Relaxed structures: R-3c Al2O3(0001) on P-3m1 Mg3Sb2(10-11)

4 cells of Al2O3(0001) on 2 of Mg3Sb2(10-11), with [1-210] along [1-210]; the film is strained by −0.1% and −4.0% in the plane and +1.1% along its normal. The learned potential PET-MAD placed the film on the substrate, for up to three pairs of terminations. DFT then relaxed up to 6 Å on each side of the interface, with the rest of the substrate held and the rest of the film rigid, and the same atoms of each slab alone.

The strained slab of R-3c Al2O3(0001) alone (64 Al and 96 O atoms), relaxed in r2SCAN+rVV10:
160
Lattice="4.5591 0 0 0 16.4286 0 0 0 28.8" pbc="T T F"
Al 2.881 2.095 6.535
Al 0.602 6.202 6.535
Al 2.881 10.309 6.535
Al 0.602 14.416 6.535
O 2.139 0.608 6.741
O 4.538 2.133 6.75
O 4.418 4.715 6.741
O 2.259 6.24 6.75
O 2.139 8.822 6.741
O 4.419 12.929 6.741
O 2.259 14.454 6.75
O 2.075 3.545 6.755
O 4.354 7.652 6.755
O 4.539 10.347 6.75
O 2.075 11.759 6.755
O 4.355 15.866 6.755
Al 0.625 0.735 7.666
Al 2.905 4.842 7.666
Al 0.625 8.949 7.666
Al 2.905 13.056 7.666
Al 0.63 3.456 7.914
Al 2.91 7.563 7.915
Al 0.63 11.67 7.915
Al 2.91 15.777 7.914
O 3.766 0.722 8.933
O 1.349 2.003 8.913
O 3.633 3.557 8.933
O 1.486 4.829 8.933
O 3.629 6.11 8.913
O 1.354 7.664 8.933
O 3.766 8.936 8.933
O 1.349 10.217 8.913
O 3.633 11.771 8.933
O 1.487 13.044 8.933
O 3.628 14.325 8.914
O 1.353 15.878 8.933
Al 2.921 2.106 9.817
Al 0.642 6.213 9.817
Al 2.921 10.32 9.817
Al 0.642 14.427 9.817
Al 0.629 0.701 10.256
Al 2.909 4.808 10.257
Al 0.629 8.915 10.257
Al 2.909 13.023 10.257
O 2.215 0.823 11.132
O 4.328 2.083 11.124
O 2.215 3.342 11.118
O 4.495 4.93 11.132
O 2.049 6.19 11.124
O 4.495 7.449 11.118
O 2.215 9.037 11.132
O 4.328 10.297 11.124
O 2.215 11.556 11.118
O 4.495 13.145 11.132
O 2.049 14.404 11.124
O 4.495 15.663 11.118
Al 0.631 3.465 11.988
Al 2.91 7.572 11.988
Al 0.631 11.679 11.988
Al 2.91 15.786 11.988
Al 2.922 2.068 12.445
Al 0.643 6.175 12.445
Al 2.922 10.283 12.445
Al 0.643 14.39 12.445
O 3.618 0.603 13.302
O 1.338 2.192 13.315
O 3.784 3.451 13.308
O 1.338 4.71 13.302
O 3.617 6.3 13.315
O 1.505 7.559 13.308
O 3.618 8.818 13.302
O 1.338 10.407 13.315
O 3.784 11.666 13.308
O 1.338 12.925 13.302
O 3.617 14.514 13.315
O 1.505 15.773 13.308
Al 0.643 0.727 14.172
Al 2.923 4.835 14.172
Al 0.643 8.942 14.172
Al 2.923 13.049 14.172
Al 0.631 3.438 14.628
Al 2.91 7.545 14.628
Al 0.631 11.652 14.628
Al 2.91 15.759 14.628
O 2.049 0.714 15.491
O 4.495 1.973 15.485
O 2.215 3.561 15.499
O 4.328 4.821 15.491
O 2.215 6.08 15.485
O 4.495 7.668 15.499
O 2.049 8.928 15.491
O 4.495 10.187 15.485
O 2.215 11.776 15.499
O 4.328 13.035 15.491
O 2.215 14.294 15.485
O 4.495 15.883 15.499
Al 2.91 2.096 16.356
Al 0.631 6.203 16.356
Al 2.91 10.31 16.356
Al 0.631 14.418 16.356
Al 0.643 0.699 16.812
Al 2.922 4.806 16.812
Al 0.643 8.914 16.812
Al 2.922 13.021 16.812
O 3.617 0.823 17.682
O 1.505 2.082 17.675
O 3.618 3.341 17.669
O 1.338 4.93 17.682
O 3.784 6.189 17.675
O 1.338 7.449 17.669
O 3.617 9.038 17.682
O 1.505 10.297 17.675
O 3.618 11.556 17.669
O 1.338 13.145 17.682
O 3.784 14.404 17.675
O 1.338 15.663 17.669
Al 0.645 3.463 18.543
Al 2.924 7.571 18.543
Al 0.645 11.678 18.543
Al 2.924 15.785 18.543
Al 2.911 2.06 18.983
Al 0.631 6.167 18.983
Al 2.911 10.274 18.983
Al 0.631 14.381 18.983
O 2.199 0.609 19.864
O 4.484 2.161 19.884
O 2.067 3.443 19.865
O 4.479 4.716 19.864
O 2.205 6.268 19.884
O 4.346 7.55 19.865
O 2.199 8.823 19.864
O 4.484 10.376 19.884
O 2.067 11.657 19.865
O 4.479 12.93 19.864
O 2.205 14.483 19.884
O 4.346 15.764 19.865
Al 0.643 0.709 20.883
Al 2.923 4.816 20.883
Al 0.643 8.923 20.883
Al 2.923 13.03 20.883
Al 0.647 3.43 21.131
Al 2.927 7.537 21.131
Al 0.647 11.645 21.131
Al 2.927 15.752 21.131
O 3.756 0.623 22.042
O 1.477 4.73 22.042
O 3.756 8.837 22.042
O 1.477 12.944 22.042
O 1.292 2.031 22.051
O 3.69 3.556 22.056
O 3.571 6.138 22.051
O 1.41 7.663 22.056
O 1.292 10.245 22.051
O 3.69 11.771 22.056
O 3.571 14.352 22.051
O 1.41 15.878 22.056
Al 2.949 2.07 22.286
Al 0.669 6.177 22.286
Al 2.949 10.284 22.286
Al 0.669 14.392 22.286
